Relaxed point defects in Hf8O15 (P1)

Each is one defect in a periodic cell, named by the atoms that it adds and removes. Nearby atoms may have rearranged, and its site needn't be the most stable one. Unless it was free, the lattice is the bulk crystal's, which may come from another functional.

One Hf vacancy (Hf31O60), relaxed in r2SCAN:
91
Lattice="7.1099 -3.9851 5.894 0.028 8.6643 5.9023 -3.5482 7.015 17.632" pbc="T T T"
Hf 0.094 0.924 2.857
O 1.662 2.164 3.575
O -0.099 1.325 5.067
O 5.433 -2.084 5.253
Hf 3.593 -1.019 5.825
Hf 1.753 2.189 5.814
Hf 0.074 5.341 5.796
O 1.896 0.087 5.954
O 5.21 0.205 6.513
O 0.145 3.311 6.751
O 2.493 1.997 7.815
O -0.26 5.746 7.909
O 3.472 -0.467 8.278
O 5.258 2.207 8.366
O 1.827 4.518 8.543
Hf 1.663 6.612 8.65
O 5.497 -1.931 8.744
Hf 5.401 0.15 8.687
Hf 3.547 3.539 8.803
Hf -0.15 3.728 8.811
O 0.511 2.042 9.679
O 0.195 7.73 9.707
O 2.457 6.411 10.508
O 5.817 0.044 10.67
O 0.087 4.559 10.724
O 3.36 3.813 10.842
O -1.702 6.58 11.081
O 5.813 2.664 11.213
Hf -1.848 4.543 11.612
Hf 5.2 4.506 11.601
Hf -0.1 7.931 11.79
Hf 1.806 4.727 11.91
O 1.386 2.801 12.361
O 3.579 5.79 12.736
O 0.618 6.311 12.717
O -1.133 4.291 13.463
O 5.93 4.34 13.506
O 3.669 2.507 13.807
O 0.038 8.787 13.756
Hf 1.766 2.612 14.444
O -1.678 6.774 14.504
Hf 0.047 5.632 14.624
Hf -1.903 8.846 14.558
Hf 5.285 2.794 14.804
Hf 3.489 6.037 14.797
Hf 1.694 9.066 14.801
O 5.082 0.59 15.229
O 1.632 6.853 15.215
O 0.197 3.757 15.554
O 4.141 4.375 15.713
O -1.123 8.687 16.408
O 2.378 2.298 16.478
O -0.15 6.084 16.803
O 3.688 6.877 16.832
O 1.806 8.905 16.816
O 1.903 4.81 17.506
Hf 1.692 6.939 17.5
O -1.631 11.1 17.469
Hf 3.545 3.615 17.623
Hf 0.141 10.021 17.579
Hf 5.487 6.97 17.698
Hf -1.729 7.12 17.762
O 5.18 4.885 18.191
O 0.096 8.057 18.569
O -2.846 8.677 18.65
O 2.409 6.741 19.399
O 0.099 4.875 19.628
O 5.227 7.114 19.73
O 3.371 4.093 19.755
O -0.124 10.355 19.812
O 1.942 9.127 20.427
Hf -0.033 8.374 20.629
Hf 1.802 5.13 20.717
Hf 3.532 7.975 20.726
Hf -1.625 11.413 20.732
O 3.673 6.062 21.513
O -2.776 12.991 21.5
O 0.668 6.715 21.566
O 3.737 3.033 22.508
O 0.149 9.089 22.686
O 3.383 8.38 22.784
O -1.596 11.256 22.86
Hf -0.043 12.732 23.548
Hf 3.513 6.299 23.589
Hf 1.813 9.456 23.765
O -1.918 13.646 24.069
O 3.636 10.35 24.54
O 0.67 11.076 24.509
O 3.756 7.093 25.572
Hf 3.465 10.673 26.649
O 1.628 11.703 27.006
